Relaxed structures from a DFT study of interstitial Cl in amorphous In-Ga-Zn oxide (In:Ga:Zn = 2:1:2)

They can include metastable forms and reference structures, such as a clean host or a free molecule. Learned potentials proposed many of the starting structures, and made any amorphous part.

A periodic cell (ClGa14In28O91Zn28, charge -1), relaxed in r2SCAN:
162
Lattice="12.712 0 0 0 12.712 0 0 0 12.712" pbc="T T T"
O 2.276 2.634 0.082
In 8.834 5.75 0.327
O 7.955 7.621 0.322
O 7.982 1.867 0.542
O 10.111 3.325 0.741
O 0.336 5.603 0.715
Zn 11.891 3.853 0.762
Zn 3.629 6.446 0.804
O 10.263 0.201 0.875
O 5.159 2.107 1.009
In 1.172 8.922 1.003
O 9.739 9.841 1.035
O 7.336 11.723 0.994
O 5.427 6.495 1.345
Zn 6.233 8.301 1.26
Zn 3.825 11.136 1.439
O 2.771 4.831 1.612
O 10.364 6.608 1.607
Zn 6.408 0.604 1.686
O 7.461 4.535 1.665
Ga 10.592 8.444 1.758
O 0.217 0.465 1.873
Zn 3.778 3.18 1.996
O 4.78 9.49 1.992
O 2.263 10.291 2.191
Zn 8.332 10.506 2.21
In 8.749 2.906 2.336
O 12.684 3.464 2.513
O 1.767 7.422 2.524
O 12.221 9.074 2.531
Ga 1.01 1.923 2.693
Ga 6.163 5.551 2.706
O 4.981 12.155 2.717
In 11.099 0.053 2.767
In 1.087 5.351 2.816
O 2.781 1.79 2.867
O 7.093 9.254 2.913
O 7.237 1.648 3.297
O 5.122 4.053 3.333
In 3.45 8.525 3.32
O 9.527 11.535 3.344
Ga 5.749 10.542 3.457
Zn 10.457 6.213 3.566
O 9.881 8.429 3.65
O 9.675 4.344 3.65
O 9.978 1.538 3.753
Ga 0.327 8.019 3.834
Zn 1.384 10.754 3.775
Zn 3.698 0.391 3.89
O 12.364 6.33 3.982
O 4.549 6.862 3.998
O 7.233 6.305 4.065
Ga 5.92 2.595 4.239
Zn 8.047 8.169 4.179
O 12.285 11.568 4.211
O 0.254 1.71 4.442
O 2.094 4.519 4.435
In 8.362 0.208 4.586
In 11.123 3.096 4.563
Zn 3.826 5.153 4.564
O 4.52 9.803 4.644
In 10.675 10.168 4.574
O 1.73 8.954 4.662
O 6.894 11.431 4.682
O 2.305 12.116 4.859
O 4.813 1.438 5.075
Ga 0.672 0.106 5.232
In 8.304 4.94 5.364
O 6.8 3.496 5.546
Zn 1.468 3.316 5.637
O 9.996 6.234 5.627
O 12.012 8.749 5.567
In 5.753 7.184 5.707
O 9.533 11.297 5.943
O 7.345 8.654 5.997
O 12.253 3.635 6.194
O 9.547 3.429 6.282
O 4.497 5.429 6.372
Ga 10.932 7.567 6.469
Zn 1.115 8.671 6.494
In 3.934 10.19 6.537
Zn 5.673 0.649 6.612
O 7.664 0.662 6.555
In 7.441 10.751 6.603
O 12.607 -0.001 6.849
O 7.209 5.934 6.973
O 1.743 2.193 7.1
O 4.635 8.265 7.124
Zn 10.625 12.332 7.056
In 5.756 4.028 7.278
O 5.425 11.459 7.288
In 10.748 4.747 7.363
O 2.038 10.174 7.358
Zn 8.631 2.128 7.451
O 9.76 8.546 7.474
Zn 8.022 7.615 7.598
O 11.794 6.539 7.702
In 12.428 2.097 7.763
O 1.77 7.42 7.75
O 4.815 2.115 7.883
O 10.402 1.3 8.044
In 3.786 6.591 8.069
Ga 3.039 1.658 8.267
O 8.277 10.668 8.523
In 0.947 11.674 8.467
O 2.906 12.564 8.474
O 7.298 3.155 8.553
O 11.139 11.273 8.624
O 2.614 4.935 8.713
In 0.748 5.787 8.661
Ga 9.954 9.878 8.747
O 12.197 3.98 8.865
O 9.534 5.414 8.905
O 5.386 5.181 9.105
Zn 2.263 9.028 9.085
Zn 4.567 11.742 9.167
O 0.206 0.802 9.386
Zn 6.125 1.886 9.488
In 7.533 5.156 9.526
O 7.869 7.363 9.576
O 0.664 9.959 9.716
Zn 10.066 7.035 9.771
O 3.477 7.652 9.877
Zn 7.703 11.934 9.874
O 5.999 0.051 9.95
In 10.895 0.239 9.97
O 2.8 2.325 10.004
O 3.582 10.345 10.115
In 3.891 4.144 10.183
O 10.542 8.848 10.19
Cl 9.493 2.942 10.486
Zn 11.268 4.332 10.545
O 0.378 6.604 10.581
O 9.067 0.246 10.99
In 0.942 2.004 11.009
O 5.25 2.733 11.088
Zn 2.18 6.91 11.077
Ga 12.132 9.654 11.078
In 7.558 8.492 11.239
Zn 4.13 8.823 11.274
O 7.814 10.526 11.255
Zn 2.521 11.223 11.413
O 10.5 5.9 11.528
O 11.256 11.26 11.464
O 7.477 4.906 11.604
O 11.668 1.325 11.713
O 0.161 3.824 11.676
O 3.082 5.283 11.727
O 1.834 0.258 11.789
O 5.753 9.102 12.119
In 3.828 1.329 12.152
Ga 12.088 6.591 12.165
Zn 6.102 11.062 12.32
O 0.93 10.499 12.355
Ga 9.761 1.664 12.461
In 9.296 11.394 12.456
O 4.326 11.972 12.46
In 6.603 3.326 12.646
O 2.775 7.991 12.617
O 12.09 8.377 12.556
Ga 1.767 4.407 12.704
In 12.647 12.362 12.69

A periodic cell (ClGa14In28O91Zn28, charge -1), relaxed in HSE06:
162
Lattice="12.712 0 0 0 12.712 0 0 0 12.712" pbc="T T T"
O 2.299 2.646 0.055
In 8.813 5.779 0.323
O 7.912 7.616 0.293
O 7.984 1.868 0.537
Zn 11.905 3.827 0.737
O 0.342 5.613 0.685
O 10.14 3.255 0.766
Zn 3.628 6.449 0.803
O 10.252 0.174 0.87
O 5.17 2.125 1.023
In 1.176 8.924 0.984
O 9.715 9.816 1.03
O 7.34 11.735 0.991
Zn 6.21 8.308 1.271
O 5.416 6.5 1.391
Zn 3.823 11.132 1.462
O 2.777 4.836 1.602
O 10.29 6.623 1.645
Zn 6.407 0.603 1.705
O 7.475 4.532 1.653
Ga 10.54 8.449 1.833
O 0.194 0.454 1.868
Zn 3.776 3.192 2.02
O 4.759 9.482 2.019
O 2.242 10.29 2.181
Zn 8.324 10.522 2.208
In 8.75 2.894 2.322
O 0.062 3.474 2.43
O 1.775 7.425 2.513
O 12.213 9.046 2.491
Ga 1.002 1.911 2.674
Ga 6.184 5.526 2.7
O 4.984 12.15 2.731
In 11.079 0.042 2.753
O 2.772 1.781 2.846
In 1.1 5.35 2.801
O 7.081 9.27 2.916
O 7.245 1.659 3.306
O 5.131 4.059 3.349
In 3.432 8.53 3.34
O 9.517 11.536 3.36
Ga 5.734 10.539 3.475
Zn 10.469 6.141 3.561
O 9.661 4.291 3.671
O 9.862 8.485 3.681
O 9.961 1.503 3.765
Ga 0.32 8.017 3.802
Zn 1.381 10.762 3.773
Zn 3.693 0.405 3.895
O 12.368 6.329 3.946
O 7.222 6.297 4.067
O 4.517 6.898 4.062
Zn 8.028 8.173 4.18
O 12.258 11.573 4.202
Ga 5.933 2.602 4.254
O 0.212 1.726 4.418
O 2.091 4.532 4.434
In 8.347 0.196 4.59
Zn 3.82 5.171 4.591
O 1.701 8.954 4.643
O 4.476 9.842 4.649
In 10.664 10.192 4.606
In 11.027 3.035 4.654
O 6.893 11.42 4.701
O 2.258 12.158 4.82
O 4.831 1.435 5.07
Ga 0.631 0.122 5.21
In 8.29 4.949 5.376
Zn 1.408 3.31 5.594
O 6.793 3.514 5.562
O 9.974 6.233 5.59
O 11.998 8.754 5.557
In 5.76 7.162 5.726
O 7.335 8.648 6.005
O 9.528 11.304 5.962
O 12.215 3.599 6.205
O 9.527 3.448 6.314
O 4.507 5.425 6.401
Ga 10.927 7.551 6.433
O 7.674 0.68 6.545
Zn 1.113 8.686 6.481
Zn 5.684 0.641 6.609
In 3.976 10.153 6.566
In 7.444 10.732 6.605
O 12.613 12.71 6.846
O 7.209 5.938 6.976
O 1.733 2.212 7.084
O 4.666 8.25 7.145
Zn 10.627 12.338 7.078
In 5.763 4.03 7.298
O 2.069 10.185 7.338
O 5.44 11.446 7.287
In 10.744 4.742 7.388
Zn 8.63 2.125 7.48
O 9.775 8.512 7.479
O 11.84 6.491 7.591
Zn 8.026 7.611 7.613
O 1.779 7.437 7.739
In 12.441 2.1 7.785
O 4.819 2.127 7.877
O 10.421 1.311 8.059
In 3.785 6.597 8.075
Ga 3.036 1.686 8.242
In 0.994 11.698 8.44
O 8.267 10.629 8.516
O 2.924 12.594 8.459
O 7.299 3.161 8.576
In 0.757 5.794 8.625
O 11.109 11.275 8.638
O 2.621 4.966 8.723
Ga 9.955 9.863 8.734
O 12.199 3.991 8.854
O 9.53 5.433 8.91
O 5.395 5.165 9.125
Zn 2.266 9.044 9.072
Zn 4.579 11.759 9.16
O 0.221 0.796 9.383
Zn 6.1 1.893 9.501
In 7.538 5.145 9.543
O 7.866 7.358 9.606
O 0.677 10.004 9.69
Zn 10.026 7.042 9.829
O 6.029 0.048 9.929
O 3.475 7.668 9.865
Zn 7.726 11.919 9.871
In 10.924 0.226 9.982
O 2.777 2.362 9.961
O 3.59 10.364 10.108
In 3.884 4.144 10.185
O 10.566 8.852 10.171
Cl 9.517 2.937 10.503
O 0.394 6.571 10.541
Zn 11.291 4.332 10.551
O 9.098 0.231 10.99
In 0.965 2.001 11.005
Ga 12.154 9.666 11.049
O 5.229 2.725 11.107
Zn 2.194 6.893 11.061
In 7.515 8.506 11.237
Zn 4.114 8.836 11.272
O 7.827 10.521 11.26
Zn 2.541 11.246 11.412
O 11.278 11.254 11.479
O 7.492 4.883 11.611
O 10.509 5.905 11.55
O 11.695 1.3 11.714
O 0.175 3.808 11.668
O 3.088 5.276 11.724
O 1.857 0.28 11.794
Ga 12.121 6.599 12.127
O 5.737 9.126 12.121
In 3.836 1.337 12.202
O 0.961 10.517 12.349
Zn 6.109 11.079 12.329
In 9.32 11.368 12.446
Ga 9.767 1.635 12.465
O 12.163 8.379 12.484
O 4.328 11.99 12.482
In 6.613 3.308 12.639
O 2.773 7.986 12.602
Ga 1.771 4.409 12.704
In 12.68 12.357 12.685

A periodic cell (Ga14In28O91Zn28), relaxed in r2SCAN:
161
Lattice="12.712 0 0 0 12.712 0 0 0 12.712" pbc="T T T"
O 2.61 2.59 0.043
In 6.613 3.36 0.023
Ga 1.855 4.31 0.03
In 12.699 12.235 0.08
In 8.95 5.666 0.35
O 8.03 7.538 0.294
O 8.024 1.892 0.606
O 10.546 0.425 0.666
O 10.034 3.553 0.743
O 0.369 5.565 0.722
Zn 11.883 3.873 0.787
Zn 3.643 6.402 0.824
In 1.209 8.85 1.001
O 9.846 9.934 0.982
O 7.402 11.74 0.979
O 5.261 2.041 1.05
Zn 6.274 8.249 1.192
O 5.454 6.458 1.318
Zn 3.847 11.1 1.446
O 2.777 4.775 1.648
O 10.439 6.631 1.594
Ga 10.694 8.466 1.62
O 7.439 4.547 1.717
Zn 6.441 0.562 1.76
O 0.281 0.442 1.915
Zn 3.797 3.089 1.948
O 4.811 9.446 1.96
O 2.271 10.273 2.171
Zn 8.397 10.451 2.173
In 8.756 2.972 2.404
O 1.792 7.393 2.532
O 12.261 9.079 2.549
O 12.654 3.424 2.564
In 11.117 0.118 2.732
O 5.003 12.111 2.722
Ga 1.024 1.913 2.792
In 1.086 5.328 2.824
Ga 6.126 5.572 2.756
O 2.792 1.77 2.915
O 7.134 9.229 2.856
O 7.268 1.644 3.326
O 5.119 4.021 3.338
In 3.481 8.486 3.308
O 9.566 11.583 3.26
Ga 5.785 10.492 3.436
Zn 10.477 6.302 3.573
O 9.893 8.43 3.622
O 10.007 1.594 3.715
O 9.711 4.422 3.675
Zn 1.383 10.742 3.752
Zn 3.714 0.353 3.905
Ga 0.348 8.004 3.854
O 12.382 6.32 3.999
O 4.587 6.794 3.963
O 7.239 6.313 4.11
Zn 8.06 8.176 4.177
O 12.294 11.575 4.22
Ga 5.934 2.588 4.258
O 0.261 1.685 4.515
O 2.083 4.522 4.466
In 10.703 10.158 4.534
In 8.393 0.189 4.572
In 11.164 3.144 4.569
Zn 3.84 5.089 4.572
O 4.565 9.746 4.629
O 6.94 11.384 4.649
O 1.756 8.946 4.666
O 2.319 12.07 4.888
O 4.835 1.407 5.07
Ga 0.685 0.065 5.282
In 8.338 4.957 5.376
O 6.826 3.496 5.559
O 12.021 8.714 5.605
Zn 1.486 3.342 5.701
In 5.748 7.16 5.715
O 10.069 6.219 5.752
O 9.554 11.319 5.886
O 7.326 8.631 5.999
O 9.568 3.425 6.248
O 12.272 3.67 6.235
O 4.522 5.396 6.386
O 7.676 0.626 6.538
Zn 1.127 8.66 6.502
In 3.895 10.171 6.496
Zn 5.692 0.619 6.603
Ga 10.944 7.598 6.592
In 7.44 10.739 6.586
O 12.624 12.705 6.914
O 7.276 5.896 7.039
Zn 10.625 12.332 7.045
O 1.76 2.195 7.144
O 4.558 8.222 7.079
In 5.806 4.011 7.306
O 5.392 11.437 7.275
Zn 8.624 2.13 7.39
In 10.745 4.721 7.394
O 2.031 10.144 7.402
O 9.725 8.644 7.453
Zn 8.033 7.626 7.6
O 1.67 7.324 7.731
In 12.451 2.105 7.81
O 4.87 2.077 7.869
O 10.401 1.351 7.993
In 3.709 6.554 8.037
O 11.568 6.611 8.046
Ga 3.1 1.62 8.234
O 8.197 10.652 8.53
In 0.898 11.663 8.537
O 2.852 12.546 8.504
O 7.359 3.086 8.597
O 11.032 11.338 8.675
O 2.598 4.914 8.794
In 0.691 5.75 8.764
Ga 9.897 9.902 8.799
O 12.216 3.947 8.925
O 9.617 4.989 9.137
O 5.429 5.146 9.128
Zn 2.222 9.01 9.113
Zn 4.522 11.693 9.145
O 0.12 0.821 9.521
Zn 6.175 1.841 9.503
In 7.562 5.094 9.553
O 8.068 7.261 9.578
Zn 10.208 6.903 9.733
O 0.587 9.925 9.701
O 3.47 7.651 9.839
In 10.737 0.385 9.927
Zn 7.616 11.908 9.887
O 5.899 0.027 10.019
O 2.947 2.251 9.995
O 3.552 10.318 10.141
In 3.941 4.128 10.216
O 10.479 8.859 10.245
Zn 10.895 4.07 10.456
O 0.441 6.638 10.644
O 8.913 0.341 10.956
In 1.128 1.983 10.977
O 10.764 2.249 11.035
O 5.362 2.752 11.105
Zn 2.251 6.881 11.105
Ga 12.07 9.669 11.091
In 7.775 8.482 11.228
Zn 4.209 8.788 11.236
O 7.919 10.527 11.269
Zn 2.523 11.204 11.445
O 11.296 11.403 11.441
O 10.569 5.804 11.497
O 7.736 4.668 11.59
O 1.714 0.201 11.836
O 3.134 5.259 11.765
O 0.304 3.608 11.872
O 5.868 9.05 12.037
In 4.072 1.272 12.098
Ga 12.111 6.533 12.175
O 0.913 10.4 12.34
Zn 6.159 10.997 12.329
Ga 9.639 1.864 12.42
O 4.34 11.917 12.45
In 9.319 11.548 12.459
O 2.846 7.98 12.629
O 12.029 8.343 12.6
